Relaxed structures from a DFT study of interstitial Mo at the Frank partial of interstitial type in Si (Fd-3m)

They can include metastable forms and reference structures, such as a clean host or a free molecule. Learned potentials proposed many of the starting structures, and made any amorphous part.

The defect in the dipole's cell (MoSi624, charge -1, net moment 1 μB), relaxed in r2SCAN:
625
Lattice="20.0514 -20.3168 -0.0005 20.2121 20.3168 -0.0013 0 0 15.3992" pbc="T T T"
Si 25.36 -12.41 0.02
Si 18.653 -9.762 0.019
Si 14.143 -9.122 0.006
Si 20.899 -9.025 0.038
Si 14.149 -6.741 0.043
Si 25.606 6.771 0.022
Si 18.81 9.016 0.036
Si 21.06 9.764 0.014
Si 14.333 12.4 0.021
Si 25.374 -10.07 0.056
Si 27.659 -9.546 0.098
Si 27.651 -7.169 0.109
Si 20.918 -6.678 0.075
Si 29.924 -6.622 0.131
Si 23.193 -6.007 0.091
Si 16.381 -5.885 0.067
Si 23.237 -3.641 0.125
Si 16.39 -3.51 0.117
Si 25.517 -2.947 0.145
Si 11.801 -2.803 0.12
Si 18.666 -2.739 0.124
Si 21.064 2.737 0.12
Si 28.045 3.065 0.101
Si 23.352 3.51 0.098
Si 16.466 3.601 0.136
Si 23.367 5.895 0.054
Si 16.511 5.977 0.097
Si 9.785 6.55 0.129
Si 18.792 6.664 0.074
Si 12.052 7.128 0.116
Si 12.047 9.507 0.098
Si 14.328 10.053 0.057
Si 29.943 -4.25 0.185
Si 25.526 -0.554 0.239
Si 18.712 -0.368 0.19
Si 20.984 0.365 0.186
Si 14.177 2.891 0.165
Si 9.763 4.155 0.175
Si 27.822 -0.002 0.297
Si 14.178 0.472 0.278
Si 11.914 -0.293 0.427
Si 8.285 -1.334 1.472
Si 5.996 -1.134 1.599
Si 31.485 1.482 1.57
Si 35.768 -1.933 1.734
Si 33.646 -1.093 1.65
Si 5.94 1.126 1.657
Si 33.735 1.172 1.694
Si 3.828 1.95 1.745
Si 37.786 1.984 1.744
Si 22.06 18.347 1.735
Si 19.721 -19.148 1.759
Si 17.563 -15.99 1.845
Si 6.381 -4.759 1.842
Si 8.5 -3.627 1.841
Si 31.206 3.759 1.839
Si 33.328 4.838 1.848
Si 22.121 16.005 1.836
Si 19.909 19.157 1.755
Si 24.118 -16.069 1.872
Si 19.758 -15.206 1.861
Si 26.447 -13.264 1.944
Si 13.108 -13.158 1.877
Si 19.76 -12.875 1.901
Si 15.288 -12.205 1.896
Si 21.995 -12.153 1.921
Si 15.287 -9.851 1.929
Si 10.819 -9.545 1.893
Si 17.514 -9.009 1.948
Si 10.86 -7.172 1.89
Si 33.319 -4.717 1.898
Si 35.613 -4.24 1.873
Si 6.363 4.729 1.9
Si 28.862 7.248 1.883
Si 22.213 9.021 1.94
Si 28.897 9.62 1.891
Si 24.441 9.881 1.917
Si 17.705 12.154 1.917
Si 24.439 12.242 1.884
Si 19.94 12.88 1.896
Si 26.616 13.234 1.866
Si 13.246 13.266 1.942
Si 19.927 15.213 1.855
Si 28.747 -10.458 2.027
Si 22.015 -9.819 1.96
Si 24.291 -9.198 1.983
Si 31.006 -7.531 2.041
Si 24.31 -6.837 2.014
Si 17.527 -6.649 1.988
Si 26.592 -6.225 2.038
Si 12.983 -6.016 1.972
Si 19.789 -5.884 2.004
Si 12.97 -3.584 2.036
Si 19.822 -3.521 2.043
Si 15.232 -2.732 2.048
Si 24.513 2.721 2.021
Si 19.908 3.522 2.04
Si 26.777 3.597 2.03
Si 19.94 5.887 2
Si 26.757 6.044 1.957
Si 13.12 6.197 2.044
Si 22.208 6.656 1.975
Si 15.401 6.822 2.019
Si 8.701 7.481 2.039
Si 15.418 9.187 1.983
Si 17.694 9.816 1.958
Si 10.966 10.414 2.031
Si 26.624 -3.82 2.067
Si 28.908 -3.204 2.127
Si 22.111 -2.802 2.052
Si 22.145 -0.424 2.105
Si 24.422 0.322 2.136
Si 17.574 0.42 2.12
Si 17.614 2.796 2.063
Si 10.799 3.15 2.135
Si 13.08 3.793 2.081
Si 15.307 -0.339 2.176
Si 28.843 -0.781 2.372
Si 10.87 0.716 2.427
Si 8.813 -0.066 3.335
Si 30.85 0.108 3.334
Si 5.014 -1.921 3.546
Si 32.513 -1.564 3.609
Si 7.137 1.594 3.579
Si 34.686 1.964 3.628
Si 20.737 -18.347 3.691
Si 2.855 -1.161 3.651
Si 36.793 -1.141 3.662
Si 2.824 1.152 3.669
Si 36.822 1.175 3.683
Si 18.886 18.354 3.68
Si 20.832 -16.005 3.78
Si 23.05 -15.271 3.8
Si 16.477 -15.214 3.775
Si 23.084 -12.958 3.842
Si 16.446 -12.892 3.816
Si 18.658 -12.094 3.831
Si 11.963 -10.207 3.82
Si 9.71 -6.522 3.804
Si 5.174 -4.209 3.755
Si 9.725 -4.136 3.79
Si 32.24 -3.861 3.823
Si 7.448 3.874 3.821
Si 29.975 4.211 3.787
Si 34.52 4.258 3.763
Si 29.996 6.596 3.807
Si 32.135 7.749 3.801
Si 25.598 9.179 3.848
Si 27.75 10.269 3.816
Si 21.055 12.105 3.824
Si 27.788 12.632 3.797
Si 23.268 12.915 3.805
Si 16.614 12.959 3.841
Si 23.222 15.238 3.765
Si 16.636 15.275 3.8
Si 18.852 16.01 3.777
Si 25.364 -12.405 3.869
Si 25.379 -10.063 3.905
Si 18.66 -9.755 3.869
Si 27.664 -9.537 3.948
Si 14.125 -9.149 3.856
Si 20.907 -9.013 3.888
Si 14.14 -6.759 3.893
Si 20.93 -6.662 3.925
Si 23.209 -5.98 3.942
Si 16.375 -5.894 3.916
Si 23.356 3.514 3.948
Si 23.358 5.899 3.906
Si 16.513 5.976 3.945
Si 18.795 6.663 3.923
Si 25.592 6.782 3.881
Si 18.811 9.016 3.885
Si 21.062 9.762 3.863
Si 14.329 10.054 3.905
Si 14.334 12.402 3.867
Si 27.659 -7.157 3.961
Si 29.925 -6.586 3.976
Si 29.936 -4.195 4.019
Si 23.252 -3.604 3.978
Si 16.388 -3.515 3.965
Si 25.539 -2.902 4.001
Si 11.799 -2.805 3.97
Si 18.668 -2.74 3.971
Si 18.722 -0.368 4.032
Si 21.003 0.368 4.024
Si 21.068 2.742 3.966
Si 27.932 2.814 3.967
Si 14.179 2.889 4.014
Si 16.469 3.6 3.986
Si 9.762 4.154 4.025
Si 9.786 6.548 3.979
Si 12.053 7.125 3.968
Si 12.049 9.503 3.951
Si 25.537 -0.477 4.102
Si 14.174 0.471 4.125
Si 27.808 0.275 4.225
Si 11.911 -0.294 4.275
Si 8.279 -1.334 5.322
Si 31.366 1.365 5.336
Si 5.99 -1.134 5.451
Si 33.715 -1.1 5.54
Si 5.932 1.126 5.511
Si 33.655 1.164 5.5
Si 19.741 -19.151 5.624
Si 35.821 -1.939 5.605
Si 3.818 1.949 5.601
Si 37.814 1.982 5.618
Si 22.058 18.346 5.585
Si 19.907 19.154 5.605
Si 24.118 -16.071 5.722
Si 17.568 -15.991 5.692
Si 19.762 -15.204 5.709
Si 13.09 -13.187 5.721
Si 15.274 -12.219 5.741
Si 10.814 -9.553 5.743
Si 10.859 -7.177 5.738
Si 6.377 -4.755 5.691
Si 33.322 -4.727 5.749
Si 35.617 -4.243 5.723
Si 8.497 -3.625 5.691
Si 31.198 3.669 5.682
Si 6.363 4.729 5.749
Si 33.314 4.804 5.694
Si 28.848 7.237 5.741
Si 28.893 9.614 5.741
Si 24.435 12.243 5.737
Si 19.942 12.879 5.746
Si 26.611 13.239 5.714
Si 19.931 15.212 5.706
Si 22.125 16.004 5.686
Si 26.448 -13.264 5.793
Si 19.765 -12.873 5.75
Si 21.998 -12.15 5.77
Si 15.281 -9.863 5.777
Si 22.018 -9.815 5.809
Si 24.294 -9.193 5.831
Si 17.51 -9.014 5.796
Si 17.525 -6.654 5.836
Si 12.981 -6.02 5.82
Si 26.742 6.041 5.816
Si 22.207 6.656 5.833
Si 22.211 9.022 5.793
Si 15.421 9.186 5.831
Si 17.696 9.814 5.808
Si 24.438 9.882 5.773
Si 17.707 12.151 5.768
Si 13.252 13.259 5.794
Si 28.748 -10.458 5.875
Si 31.006 -7.516 5.883
Si 24.313 -6.83 5.864
Si 26.593 -6.216 5.887
Si 19.787 -5.885 5.852
Si 26.627 -3.808 5.92
Si 12.969 -3.587 5.884
Si 19.819 -3.521 5.892
Si 22.107 -2.796 5.906
Si 15.231 -2.734 5.896
Si 24.495 2.735 5.893
Si 17.618 2.796 5.912
Si 19.915 3.522 5.893
Si 26.756 3.596 5.886
Si 13.081 3.789 5.929
Si 19.94 5.887 5.852
Si 13.123 6.192 5.893
Si 15.403 6.821 5.867
Si 8.701 7.482 5.888
Si 10.964 10.423 5.876
Si 28.905 -3.167 5.972
Si 22.136 -0.419 5.959
Si 15.306 -0.34 6.02
Si 24.407 0.336 6.004
Si 17.573 0.42 5.961
Si 10.799 3.149 5.984
Si 28.808 -0.724 6.261
Si 10.873 0.715 6.276
Si 8.816 -0.067 7.183
Si 30.836 0.097 7.2
Si 5.006 -1.921 7.399
Si 7.141 1.594 7.426
Si 32.508 -1.571 7.457
Si 2.845 -1.162 7.507
Si 36.816 -1.139 7.534
Si 2.82 1.15 7.532
Si 36.776 1.175 7.521
Si 34.621 1.949 7.455
Si 18.902 18.355 7.543
Si 20.732 -18.349 7.561
Si 20.832 -16.007 7.63
Si 23.049 -15.272 7.649
Si 16.476 -15.221 7.62
Si 5.173 -4.209 7.608
Si 9.725 -4.135 7.637
Si 29.979 4.186 7.629
Si 34.519 4.247 7.608
Si 32.133 7.744 7.646
Si 27.785 12.638 7.641
Si 23.22 15.241 7.619
Si 16.639 15.272 7.648
Si 18.854 16.01 7.627
Si 23.083 -12.96 7.691
Si 16.442 -12.899 7.659
Si 25.363 -12.406 7.718
Si 18.654 -12.098 7.676
Si 11.962 -10.211 7.668
Si 18.657 -9.758 7.716
Si 14.124 -9.152 7.703
Si 20.904 -9.016 7.736
Si 14.138 -6.761 7.741
Si 9.709 -6.521 7.651
Si 32.238 -3.867 7.671
Si 7.448 3.875 7.67
Si 30.001 6.581 7.651
Si 25.595 6.773 7.748
Si 18.811 9.016 7.738
Si 25.598 9.173 7.703
Si 21.061 9.763 7.717
Si 27.743 10.278 7.66
Si 21.054 12.107 7.677
Si 14.339 12.395 7.717
Si 23.265 12.918 7.658
Si 16.617 12.956 7.691
Si 25.378 -10.065 7.753
Si 27.663 -9.539 7.795
Si 27.657 -7.16 7.807
Si 20.926 -6.666 7.773
Si 29.921 -6.579 7.817
Si 23.205 -5.984 7.792
Si 16.373 -5.896 7.764
Si 23.245 -3.608 7.829
Si 16.385 -3.517 7.813
Si 11.8 -2.804 7.818
Si 18.662 -2.742 7.82
Si 21.067 2.742 7.827
Si 27.919 2.814 7.83
Si 23.359 3.516 7.827
Si 16.469 3.601 7.835
Si 23.358 5.899 7.766
Si 16.513 5.977 7.796
Si 9.786 6.548 7.827
Si 18.795 6.663 7.776
Si 12.053 7.122 7.812
Si 12.051 9.499 7.791
Si 14.331 10.049 7.754
Si 29.929 -4.182 7.862
Si 25.53 -2.904 7.854
Si 18.705 -0.369 7.876
Si 20.976 0.368 7.868
Si 14.179 2.89 7.863
Si 9.762 4.154 7.874
Si 25.512 -0.48 7.965
Si 14.178 0.471 7.975
Si 11.915 -0.293 8.124
Si 27.772 0.285 8.124
Si 8.284 -1.334 9.17
Si 31.338 1.379 9.194
Si 5.995 -1.134 9.298
Si 33.693 -1.101 9.399
Si 5.945 1.126 9.359
Si 33.626 1.164 9.361
Si 3.834 1.95 9.448
Si 22.051 18.349 9.447
Si 19.694 -19.149 9.48
Si 17.562 -15.996 9.541
Si 6.38 -4.756 9.541
Si 8.5 -3.626 9.54
Si 35.803 -1.937 9.458
Si 37.749 1.977 9.477
Si 31.203 3.701 9.535
Si 33.323 4.811 9.536
Si 22.12 16.006 9.539
Si 19.897 19.156 9.475
Si 24.117 -16.069 9.572
Si 19.757 -15.21 9.557
Si 26.447 -13.265 9.642
Si 13.1 -13.178 9.564
Si 19.757 -12.879 9.598
Si 15.28 -12.217 9.585
Si 21.992 -12.156 9.618
Si 15.283 -9.86 9.624
Si 10.817 -9.544 9.589
Si 17.509 -9.016 9.644
Si 10.86 -7.171 9.584
Si 33.33 -4.736 9.592
Si 35.619 -4.244 9.569
Si 6.363 4.729 9.598
Si 28.852 7.259 9.577
Si 22.212 9.022 9.646
Si 28.892 9.628 9.578
Si 24.439 9.885 9.623
Si 17.705 12.155 9.622
Si 24.437 12.245 9.586
Si 19.939 12.881 9.599
Si 26.614 13.237 9.564
Si 13.253 13.252 9.641
Si 19.926 15.215 9.56
Si 28.747 -10.461 9.723
Si 22.012 -9.823 9.657
Si 24.288 -9.203 9.679
Si 31.01 -7.539 9.711
Si 24.304 -6.843 9.713
Si 17.522 -6.655 9.684
Si 26.586 -6.231 9.734
Si 12.983 -6.015 9.669
Si 19.781 -5.891 9.701
Si 12.97 -3.584 9.733
Si 19.811 -3.528 9.741
Si 15.232 -2.732 9.746
Si 19.906 3.521 9.746
Si 19.94 5.886 9.705
Si 26.762 6.027 9.679
Si 13.121 6.196 9.743
Si 22.207 6.657 9.689
Si 15.401 6.823 9.719
Si 8.7 7.48 9.737
Si 15.418 9.188 9.684
Si 17.694 9.817 9.66
Si 10.967 10.408 9.714
Si 26.616 -3.829 9.766
Si 28.894 -3.176 9.812
Si 22.095 -2.809 9.757
Si 22.092 -0.429 9.795
Si 24.34 0.321 9.843
Si 17.576 0.419 9.816
Si 24.52 2.72 9.765
Si 17.613 2.796 9.763
Si 10.799 3.15 9.834
Si 26.809 3.572 9.792
Si 13.081 3.792 9.779
Si 15.309 -0.339 9.873
Si 10.875 0.715 10.125
Si 28.732 -0.743 10.163
Si 8.819 -0.069 11.033
Si 30.786 0.074 11.029
Si 5.018 -1.923 11.247
Si 32.464 -1.581 11.303
Si 7.146 1.594 11.278
Si 20.738 -18.348 11.392
Si 2.86 -1.161 11.354
Si 36.768 -1.139 11.403
Si 2.826 1.151 11.37
Si 36.712 1.176 11.396
Si 34.536 1.945 11.352
Si 18.867 18.36 11.405
Si 20.828 -16.007 11.48
Si 23.046 -15.274 11.5
Si 16.474 -15.225 11.468
Si 23.079 -12.962 11.541
Si 16.436 -12.902 11.509
Si 18.647 -12.107 11.526
Si 11.987 -10.163 11.515
Si 9.713 -6.52 11.501
Si 5.176 -4.211 11.458
Si 9.728 -4.135 11.488
Si 32.246 -3.885 11.51
Si 7.449 3.876 11.52
Si 34.517 4.249 11.455
Si 30.019 4.383 11.451
Si 30.062 6.714 11.482
Si 32.18 7.812 11.49
Si 27.752 10.273 11.511
Si 21.055 12.107 11.527
Si 27.79 12.634 11.492
Si 23.267 12.918 11.508
Si 16.61 12.963 11.545
Si 23.221 15.24 11.468
Si 16.628 15.28 11.505
Si 18.844 16.014 11.481
Si 25.359 -12.411 11.567
Si 25.373 -10.071 11.602
Si 18.647 -9.769 11.566
Si 27.658 -9.549 11.644
Si 14.141 -9.125 11.552
Si 20.892 -9.034 11.585
Si 14.147 -6.743 11.591
Si 20.906 -6.69 11.623
Si 29.926 -6.635 11.641
Si 23.178 -6.023 11.642
Si 16.38 -5.887 11.614
Si 29.951 -4.268 11.649
Si 23.366 5.895 11.617
Si 16.511 5.977 11.647
Si 18.792 6.664 11.626
Si 25.602 6.781 11.59
Si 18.81 9.016 11.587
Si 25.602 9.178 11.55
Si 12.048 9.506 11.644
Si 21.06 9.765 11.566
Si 14.328 10.055 11.608
Si 14.332 12.403 11.574
Si 27.651 -7.173 11.655
Si 23.21 -3.663 11.678
Si 16.389 -3.511 11.664
Si 25.479 -2.978 11.699
Si 11.802 -2.803 11.669
Si 18.665 -2.74 11.672
Si 18.713 -0.368 11.735
Si 20.986 0.364 11.732
Si 21.062 2.737 11.673
Si 14.178 2.891 11.714
Si 28.114 2.921 11.718
Si 23.349 3.509 11.668
Si 16.467 3.601 11.686
Si 9.763 4.155 11.724
Si 9.786 6.55 11.678
Si 12.052 7.128 11.664
Si 25.334 -0.597 11.788
Si 14.179 0.472 11.826
Si 11.916 -0.293 11.975
Si 27.526 0.026 12.02
Si 8.287 -1.336 13.021
Si 31.203 1.454 12.967
Si 5.998 -1.135 13.149
Si 5.941 1.125 13.207
Si 19.721 -19.149 13.31
Si 35.723 -1.916 13.326
Si 33.581 -1.096 13.281
Si 33.502 1.17 13.272
Si 3.829 1.95 13.294
Si 37.786 1.981 13.296
Si 31.225 3.783 13.332
Si 22.062 18.346 13.287
Si 19.912 19.156 13.311
Si 24.117 -16.069 13.422
Si 17.558 -15.993 13.393
Si 19.753 -15.209 13.409
Si 13.113 -13.143 13.418
Si 19.755 -12.879 13.449
Si 15.291 -12.199 13.439
Si 10.825 -9.532 13.44
Si 10.865 -7.164 13.436
Si 6.382 -4.76 13.391
Si 35.6 -4.231 13.425
Si 8.502 -3.628 13.391
Si 6.363 4.729 13.449
Si 33.35 4.854 13.384
Si 28.886 7.275 13.429
Si 28.905 9.639 13.436
Si 24.438 12.244 13.436
Si 19.94 12.881 13.447
Si 26.617 13.232 13.415
Si 19.926 15.214 13.407
Si 22.122 16.005 13.387
Si 26.446 -13.264 13.492
Si 21.989 -12.159 13.469
Si 15.289 -9.846 13.476
Si 22.008 -9.827 13.508
Si 24.284 -9.211 13.53
Si 17.514 -9.01 13.496
Si 17.524 -6.651 13.536
Si 12.987 -6.009 13.52
Si 33.309 -4.718 13.459
Si 26.795 6.052 13.501
Si 22.205 6.658 13.532
Si 22.212 9.023 13.493
Si 15.418 9.187 13.533
Si 17.693 9.816 13.509
Si 24.44 9.884 13.471
Si 17.705 12.154 13.47
Si 13.243 13.266 13.5
Si 28.745 -10.46 13.575
Si 31.002 -7.526 13.577
Si 24.299 -6.855 13.562
Si 26.579 -6.245 13.584
Si 19.783 -5.89 13.553
Si 26.632 -3.845 13.61
Si 12.973 -3.58 13.584
Si 19.813 -3.528 13.594
Si 28.97 -3.365 13.624
Si 22.097 -2.816 13.608
Si 15.234 -2.73 13.597
Si 24.514 2.707 13.588
Si 17.613 2.796 13.613
Si 19.906 3.521 13.593
Si 26.763 3.6 13.574
Si 13.08 3.793 13.63
Si 19.939 5.886 13.553
Si 13.12 6.197 13.593
Si 15.4 6.823 13.568
Si 8.7 7.481 13.588
Si 10.963 10.418 13.573
Si 22.109 -0.435 13.67
Si 15.309 -0.337 13.724
Si 24.367 0.305 13.721
Si 17.576 0.42 13.669
Si 10.799 3.151 13.684
Si 28.534 -1.08 13.798
Mo 28.798 1.452 13.795
Si 10.875 0.716 13.976
Si 8.818 -0.068 14.883
Si 5.017 -1.924 15.095
Si 30.693 0.358 15.053
Si 7.143 1.594 15.126
Si 34.614 1.967 15.149
Si 20.739 -18.347 15.238
Si 32.292 -1.495 15.177
Si 2.859 -1.161 15.201
Si 36.795 -1.136 15.222
Si 2.826 1.151 15.218
Si 36.769 1.18 15.204
Si 18.887 18.357 15.235
Si 20.829 -16.006 15.329
Si 23.047 -15.273 15.35
Si 16.473 -15.218 15.326
Si 5.176 -4.212 15.306
Si 9.728 -4.136 15.34
Si 34.513 4.263 15.31
Si 30.054 4.364 15.301
Si 27.791 12.632 15.345
Si 23.222 15.24 15.317
Si 16.628 15.279 15.347
Si 18.846 16.012 15.326
Si 23.08 -12.961 15.391
Si 16.44 -12.895 15.363
Si 18.651 -12.1 15.379
Si 11.989 -10.159 15.368
Si 9.713 -6.522 15.353
Si 32.224 -3.834 15.38
Si 7.448 3.876 15.37
Si 30.076 6.706 15.35
Si 32.185 7.818 15.35
Si 25.605 9.172 15.394
Si 27.752 10.27 15.364
Si 21.055 12.107 15.375
Si 23.267 12.918 15.356
Si 16.611 12.962 15.39
